Relaxed structures from a DFT study of interstitial Cl in amorphous In-Ga-Zn oxide (In:Ga:Zn = 5:1:6)

They can include metastable forms and reference structures, such as a clean host or a free molecule. Learned potentials proposed many of the starting structures, and made any amorphous part.

A periodic cell (ClGa6In30O90Zn36, charge -1), relaxed in r2SCAN:
163
Lattice="12.7285 0 0 0 12.7285 0 0 0 12.7285" pbc="T T T"
O 8.322 2.989 0.057
O 5.259 7.129 0.257
Ga 12.457 7.295 0.31
O 11.755 2.348 0.434
Zn 11.301 4.272 0.429
O 0.088 5.443 0.396
O 8.343 5.877 0.389
In 7.073 10.367 0.448
In 4.717 5.055 0.458
Zn 3.977 1.209 0.843
Zn 9.223 7.445 1.023
O 12.038 9.994 1.12
O 2.734 5.622 1.201
O 3.408 9.015 1.22
O 2.098 1.137 1.312
O 9.086 10.423 1.282
O 9.754 0.809 1.475
O 5.812 1.484 1.524
In 10.78 11.665 1.484
Zn 1.268 12.024 1.475
In 8.294 4.317 1.834
Zn 5.207 8.35 1.831
In 7.725 0.652 1.894
O 0.473 7.68 1.97
O 10.342 4.071 2.108
O 6.034 4.525 2.078
O 12.378 0.144 2.332
O 6.461 9.701 2.305
In 0.999 5.548 2.392
Zn 1.885 8.93 2.436
In 11.257 2.08 2.527
O 10.014 7.922 2.72
O 0.297 3.345 2.935
Zn 11.795 8.93 2.862
O 7.882 2.585 3.032
Zn 8.858 9.581 3.003
O 1.467 10.78 2.972
In 1.825 1.954 3.263
O 5.129 7.102 3.327
In 5.73 2.702 3.35
Ga 6.263 5.713 3.541
O 8.096 5.728 3.511
O 7.817 12.13 3.504
O 3.654 2.866 3.555
O 10.648 10.879 3.64
O 12.129 6.078 3.774
O 4.649 12.137 3.762
Zn 12.629 11.873 4.027
In 10.073 6.233 4.13
In 6.358 10.766 4.183
O 1.857 5.47 4.293
O 2.325 8.307 4.261
In 3.04 11 4.281
O 10.466 1.381 4.395
Zn 9.451 12.447 4.447
Zn 9.156 2.855 4.52
O 1.611 0.302 4.55
Ga 4.043 7.802 4.647
O 5.474 4.598 4.816
O 4.708 9.517 4.838
O 8.186 9.561 4.807
In 12.654 4.331 4.936
Zn 0.753 7.227 4.874
O 12.388 8.95 4.878
O 6.092 1.655 5.094
In 3.279 4.263 5.097
O 10.572 4.265 5.123
O 1.464 2.919 5.434
Zn 4.827 0.315 5.488
In 10.487 9.899 5.602
O 10.006 7.595 5.81
O 12.198 11.55 5.914
O 8.257 3.414 6.133
O 4.075 6.687 6.102
Ga 1.653 1.201 6.179
Zn 8.134 8.231 6.218
O 5.949 11.519 6.24
O 2.696 10.881 6.314
O 9.481 11.761 6.348
O 0.197 5.949 6.457
In 0.766 10.035 6.507
Ga 6.951 2.25 6.566
O 3.46 1.028 6.738
In 5.643 5.303 6.807
Zn 4.59 10.215 6.789
Zn 10.018 3.673 6.94
O 7.336 6.631 7.014
In 11.158 0.248 7.163
O 3.227 4.332 7.211
In 11.441 7.155 7.338
O 0.397 1.079 7.492
O 5.779 3.284 7.542
Zn 3.037 7.664 7.459
In 7.625 11.546 7.523
O 1.257 8.428 7.632
O 11.314 9.299 7.555
O 7.517 0.912 7.715
Zn 1.473 5.123 7.661
O 7.69 9.432 7.754
O 10.364 2.047 7.946
Zn 3.897 2.605 7.979
O 10.266 5.357 7.965
O 4.526 8.775 8.014
Zn 6.224 7.821 8.296
Zn 3.462 12.471 8.276
Zn 8.365 5.699 8.425
O 0.382 3.924 8.763
O 5.651 5.9 8.835
O 2.225 6.487 8.919
O 10.982 11.883 8.956
Cl 1.693 11.219 9.085
O 4.866 11.489 9.114
In 8.646 1.79 9.21
Ga 11.122 10.088 9.227
O 2.797 1.333 9.327
In 0.849 2.027 9.357
O 8.159 3.855 9.372
Zn 6.211 3.656 9.545
O 11.909 6.951 9.489
In 11.526 4.864 9.58
In 3.823 5.421 9.573
O 4.305 3.455 9.747
Zn 7.9 9.566 9.749
In 1.181 8.201 9.79
O 7.703 11.561 9.832
Zn 4.672 9.625 9.865
O 6.341 8.484 10.154
O 9.753 9.312 10.223
O 8.574 6.5 10.252
O 12.49 9.65 10.37
O 6.636 1.654 10.485
Zn 10.273 7.439 10.539
Zn 11.443 12.652 10.662
O 9.781 1.122 10.792
O 3.136 8.927 10.83
In 5.824 12.381 10.769
O 0.414 0.716 10.963
Zn 3.435 2.338 11.033
Zn 2.206 12.497 11.012
O 10.625 4.354 11.314
Zn 8.831 12.177 11.323
O 1.61 3.093 11.407
In 8.555 4.633 11.357
O 3.342 5.696 11.512
O 6.348 4.716 11.568
In 6.898 7.083 11.622
O 3.959 0.446 11.718
O 5.357 10.6 11.938
O 1.044 7.915 11.952
O 10.566 11.517 12.001
Zn 0.295 9.992 12.178
In 6.32 2.531 12.34
Zn 1.816 4.728 12.319
Zn 10.003 9.611 12.302
Zn 3.533 10.357 12.426
Zn 9.964 1.879 12.526
In 3.099 7.537 12.456
O 10.779 7.689 12.451
O 8.057 8.605 12.51
O 1.797 11.23 12.502
Zn 0.769 1.837 12.628
O 7.374 12.432 12.642
O 4.313 3.043 12.727

A periodic cell (ClGa6In30O90Zn36, charge -1), relaxed in HSE06:
163
Lattice="12.7285 0 0 0 12.7285 0 0 0 12.7285" pbc="T T T"
O 8.313 3 0.051
O 5.265 7.122 0.251
Ga 12.464 7.285 0.308
O 11.74 2.334 0.424
Zn 11.304 4.26 0.424
O 0.09 5.438 0.416
O 8.344 5.87 0.394
In 4.722 5.064 0.466
In 7.079 10.368 0.455
Zn 3.966 1.231 0.824
Zn 9.224 7.441 1.018
O 12.023 9.989 1.11
O 2.739 5.618 1.212
O 3.406 8.993 1.217
O 2.089 1.136 1.323
O 9.091 10.409 1.289
O 9.74 0.794 1.466
O 5.815 1.492 1.512
In 10.767 11.657 1.476
Zn 1.264 12.019 1.489
In 8.295 4.314 1.831
Zn 5.21 8.339 1.835
In 7.719 0.653 1.897
O 0.474 7.681 1.964
O 10.33 4.038 2.095
O 6.029 4.529 2.086
O 12.355 0.117 2.322
O 6.435 9.722 2.292
In 1.006 5.562 2.392
In 11.251 2.063 2.508
Zn 1.899 8.918 2.456
O 10.008 7.905 2.728
O 0.287 3.322 2.932
Zn 11.785 8.914 2.852
O 7.867 2.588 3.017
Zn 8.88 9.581 3.021
O 1.485 10.772 2.984
In 1.821 1.961 3.261
In 5.728 2.701 3.338
O 5.169 7.116 3.35
O 8.107 5.705 3.518
O 7.805 12.138 3.502
O 3.656 2.848 3.55
Ga 6.273 5.704 3.553
O 10.641 10.858 3.655
O 12.127 6.07 3.765
O 4.661 12.151 3.768
Zn 12.622 11.866 4.027
In 10.076 6.228 4.138
In 6.354 10.764 4.172
O 1.844 5.426 4.284
O 2.325 8.246 4.251
In 3.044 11.054 4.277
O 10.449 1.378 4.355
O 1.602 0.31 4.538
Zn 9.158 2.858 4.501
Zn 9.445 12.436 4.451
Ga 4.053 7.811 4.646
O 5.456 4.615 4.824
O 4.683 9.539 4.811
O 8.165 9.56 4.804
In 12.66 4.324 4.913
Zn 0.746 7.209 4.878
O 12.392 8.946 4.886
O 6.087 1.692 5.097
In 3.276 4.237 5.077
O 10.592 4.267 5.122
O 1.456 2.91 5.425
Zn 4.858 0.325 5.494
In 10.504 9.897 5.616
O 10.004 7.587 5.808
O 12.203 11.532 5.923
O 8.28 3.394 6.13
O 4.093 6.728 6.116
Ga 1.657 1.199 6.172
Zn 8.132 8.234 6.224
O 5.96 11.516 6.236
O 2.679 10.866 6.285
O 9.491 11.753 6.358
O 0.189 5.95 6.459
In 0.775 10.012 6.487
Ga 6.953 2.269 6.569
O 3.46 1.024 6.725
In 5.61 5.324 6.812
Zn 4.577 10.22 6.762
Zn 10.036 3.655 6.931
O 7.325 6.629 7.023
In 11.172 0.218 7.183
O 3.224 4.343 7.168
In 11.42 7.131 7.335
O 0.397 1.08 7.481
O 5.787 3.308 7.542
Zn 3.058 7.682 7.481
In 7.627 11.553 7.518
O 11.303 9.268 7.556
O 7.513 0.921 7.716
Zn 1.471 5.122 7.67
O 1.283 8.457 7.659
O 7.699 9.448 7.753
O 10.366 2.014 7.933
Zn 3.891 2.639 7.965
O 10.262 5.339 7.972
O 4.54 8.808 8.018
Zn 6.225 7.835 8.304
Zn 3.474 12.517 8.304
Zn 8.357 5.684 8.429
O 0.374 3.92 8.783
O 5.627 5.927 8.826
O 2.236 6.485 8.924
O 11.008 11.856 8.96
Cl 1.709 11.249 9.089
O 4.862 11.518 9.142
In 8.656 1.791 9.195
Ga 11.138 10.063 9.227
O 2.801 1.399 9.287
In 0.849 2.022 9.34
O 8.157 3.838 9.387
Zn 6.208 3.637 9.547
O 11.894 6.94 9.478
In 11.522 4.866 9.58
In 3.835 5.449 9.605
O 4.302 3.491 9.742
Zn 7.909 9.579 9.742
In 1.187 8.195 9.79
O 7.699 11.57 9.825
Zn 4.677 9.64 9.867
O 6.352 8.491 10.164
O 9.764 9.307 10.227
O 8.563 6.492 10.259
O 12.513 9.644 10.364
O 6.62 1.651 10.511
Zn 10.265 7.433 10.547
Zn 11.437 12.65 10.663
O 9.771 1.124 10.779
O 3.142 8.922 10.839
In 5.821 12.388 10.784
O 0.414 0.728 10.941
Zn 3.433 2.359 11.018
Zn 2.19 12.486 11.033
O 10.616 4.382 11.308
Zn 8.822 12.185 11.319
O 1.614 3.096 11.422
In 8.547 4.637 11.361
O 3.342 5.707 11.53
O 6.35 4.723 11.574
In 6.904 7.095 11.626
O 3.936 0.465 11.703
O 1.049 7.894 11.944
O 5.362 10.624 11.954
O 10.558 11.522 12.003
Zn 0.312 9.977 12.181
In 6.319 2.549 12.345
Zn 1.824 4.728 12.335
Zn 10.017 9.61 12.307
Zn 3.542 10.342 12.438
Zn 9.941 1.872 12.525
In 3.102 7.538 12.455
O 10.787 7.681 12.457
O 8.053 8.608 12.518
O 1.802 11.221 12.519
Zn 0.76 1.843 12.62
O 4.323 3.061 12.724
O 7.381 12.418 12.658

A periodic cell (Ga6In30O90Zn36), relaxed in r2SCAN:
162
Lattice="12.7285 0 0 0 12.7285 0 0 0 12.7285" pbc="T T T"
O 8.311 2.975 0.061
O 5.247 7.098 0.216
Ga 12.456 7.296 0.303
O 11.743 2.37 0.439
Zn 11.289 4.291 0.428
In 4.741 5.011 0.395
O 0.1 5.442 0.359
O 8.302 5.89 0.36
In 7.048 10.408 0.46
Zn 3.987 1.19 0.904
Zn 9.218 7.437 1.023
O 2.737 5.605 1.147
O 12.143 10.084 1.109
O 3.37 8.96 1.185
O 2.099 1.097 1.329
O 9.06 10.444 1.307
O 9.756 0.811 1.49
In 10.775 11.667 1.456
Zn 1.261 11.964 1.488
O 5.809 1.484 1.587
In 8.276 4.322 1.821
Zn 5.176 8.339 1.789
In 7.729 0.658 1.938
O 0.492 7.701 1.951
O 10.33 4.098 2.107
O 6.028 4.555 2.068
O 12.378 0.146 2.33
O 6.353 9.753 2.286
In 1.007 5.554 2.354
In 11.261 2.088 2.526
Zn 1.904 8.962 2.469
O 10.029 7.943 2.699
Zn 11.807 8.958 2.825
O 0.311 3.348 2.923
O 7.886 2.604 3.046
Zn 8.865 9.598 3.017
O 1.51 10.802 3.049
In 1.841 1.958 3.259
O 5.136 7.168 3.347
In 5.73 2.742 3.367
Ga 6.258 5.758 3.515
O 8.093 5.767 3.478
O 7.802 12.135 3.543
O 3.647 2.908 3.559
O 10.649 10.856 3.624
O 12.128 6.088 3.737
O 4.617 12.155 3.848
Zn 12.628 11.892 4.02
In 10.073 6.245 4.095
In 6.322 10.769 4.194
O 1.854 5.519 4.256
O 2.322 8.372 4.319
O 10.478 1.391 4.401
Zn 9.469 12.451 4.424
Zn 9.176 2.883 4.508
In 3.006 11.067 4.456
O 1.625 0.331 4.587
Ga 4.048 7.853 4.676
O 5.496 4.626 4.797
Zn 0.75 7.234 4.843
O 8.132 9.539 4.788
In 12.652 4.353 4.9
O 12.386 8.944 4.862
O 4.657 9.576 4.962
O 6.078 1.707 5.122
In 3.292 4.346 5.065
O 10.581 4.29 5.116
Zn 4.869 0.34 5.55
O 1.454 2.975 5.451
In 10.486 9.878 5.584
O 9.993 7.602 5.798
O 12.217 11.55 5.897
O 8.291 3.447 6.131
O 4.083 6.66 6.07
Ga 1.636 1.269 6.189
Zn 8.117 8.227 6.221
O 5.984 11.548 6.283
O 9.522 11.747 6.31
O 0.196 5.974 6.448
In 0.729 9.998 6.491
Ga 7.01 2.264 6.562
O 2.667 11.017 6.579
O 3.44 1.077 6.775
In 5.675 5.301 6.795
Zn 10.06 3.664 6.931
Zn 4.718 10.221 6.933
In 11.169 0.254 7.138
O 7.354 6.619 7.064
O 3.241 4.343 7.185
In 11.398 7.123 7.331
O 0.421 1.036 7.523
Zn 3.09 7.615 7.468
O 11.395 9.281 7.523
In 7.71 11.548 7.494
O 5.845 3.299 7.553
Zn 1.444 5.074 7.624
O 7.573 0.909 7.685
O 1.411 8.546 7.688
O 7.77 9.453 7.739
Zn 4.002 2.603 7.798
O 10.393 2.046 7.943
O 10.301 5.332 7.989
O 4.592 8.696 8.031
Zn 3.251 12.27 8.127
Zn 8.389 5.637 8.436
Zn 6.245 7.714 8.358
O 0.436 3.868 8.811
O 5.587 5.808 8.848
O 2.2 6.445 8.876
O 10.951 11.872 8.916
O 4.661 11.377 9.098
In 8.658 1.799 9.196
Ga 11.207 10.087 9.197
In 0.841 1.942 9.425
O 8.145 3.837 9.366
O 2.568 0.762 9.478
In 3.735 5.262 9.503
O 11.927 6.971 9.487
O 4.158 3.241 9.627
Zn 6.153 3.615 9.589
In 11.585 4.858 9.598
Zn 7.969 9.556 9.713
In 1.208 8.178 9.771
O 7.649 11.541 9.819
Zn 4.706 9.526 9.899
O 6.41 8.467 10.145
O 9.848 9.286 10.183
O 0.03 9.909 10.191
O 8.569 6.481 10.254
O 6.604 1.618 10.438
Zn 10.27 7.395 10.547
Zn 11.36 12.617 10.647
In 5.742 12.34 10.668
O 9.737 1.117 10.803
O 3.125 8.891 10.819
O 0.313 0.647 11.027
Zn 3.457 2.222 11.066
Zn 2.2 12.479 11.084
O 10.618 4.395 11.313
In 8.531 4.599 11.346
Zn 8.744 12.203 11.33
O 1.634 2.977 11.407
O 6.323 4.602 11.516
O 3.321 5.626 11.451
In 6.923 7.093 11.637
O 4.045 0.439 11.786
O 0.998 7.948 11.912
O 5.368 10.561 11.883
O 10.481 11.485 11.986
Zn 0.298 10.004 12.111
In 6.329 2.398 12.346
Zn 1.824 4.643 12.297
Zn 9.918 9.609 12.273
In 3.059 7.467 12.43
Zn 3.556 10.301 12.417
Zn 9.96 1.874 12.536
O 10.777 7.717 12.455
O 8.062 8.639 12.513
O 1.842 11.217 12.481
Zn 0.735 1.765 12.659
O 4.328 3.003 12.722
O 7.334 12.482 12.675
